Relaxed crystal structures

Y5Bi4Te (I4/m), relaxed in r2SCAN+rVV10:
{"group": "I4/m", "cell": {"a": 9.906, "c": 6.261}, "sites": [["Y", "2a", 0, 0, 0], ["Y", "8h", 0.1971, 0.399, 0], ["Bi", "8h", 0.1007, 0.7012, 0], ["Te", "2b", 0, 0, 0.5]]}

La4ThBi5 (I4/m), relaxed in r2SCAN+rVV10:
{"group": "I4/m", "cell": {"a": 10.412, "c": 6.58}, "sites": [["La", "8h", 0.1988, 0.4015, 0], ["Th", "2a", 0, 0, 0], ["Bi", "2b", 0, 0, 0.5], ["Bi", "8h", 0.099, 0.7046, 0]]}

LaBi (Fm-3m), relaxed in r2SCAN+rVV10:
{"group": "Fm-3m", "cell": {"a": 6.626}, "sites": [["La", "4a", 0, 0, 0], ["Bi", "4b", 0.5, 0.5, 0.5]]}

Sc5Sb4Te (I4/m), relaxed in r2SCAN+rVV10:
{"group": "I4/m", "cell": {"a": 9.265, "c": 5.855}, "sites": [["Sc", "2a", 0, 0, 0], ["Sc", "8h", 0.194, 0.3986, 0], ["Sb", "8h", 0.1018, 0.7015, 0], ["Te", "2b", 0, 0, 0.5]]}

LaBi (Fm-3m), relaxed in PBEsol:
{"group": "Fm-3m", "cell": {"a": 6.557}, "sites": [["La", "4a", 0, 0, 0], ["Bi", "4b", 0.5, 0.5, 0.5]]}

Sc5Bi4Te (I4/m), relaxed in PBEsol:
{"group": "I4/m", "cell": {"a": 9.349, "c": 5.912}, "sites": [["Sc", "2a", 0, 0, 0], ["Sc", "8h", 0.2003, 0.3993, 0], ["Bi", "8h", 0.0994, 0.7001, 0], ["Te", "2b", 0, 0, 0.5]]}

LaAs (Fm-3m), relaxed in r2SCAN+rVV10:
{"group": "Fm-3m", "cell": {"a": 6.176}, "sites": [["La", "4a", 0, 0, 0], ["As", "4b", 0.5, 0.5, 0.5]]}
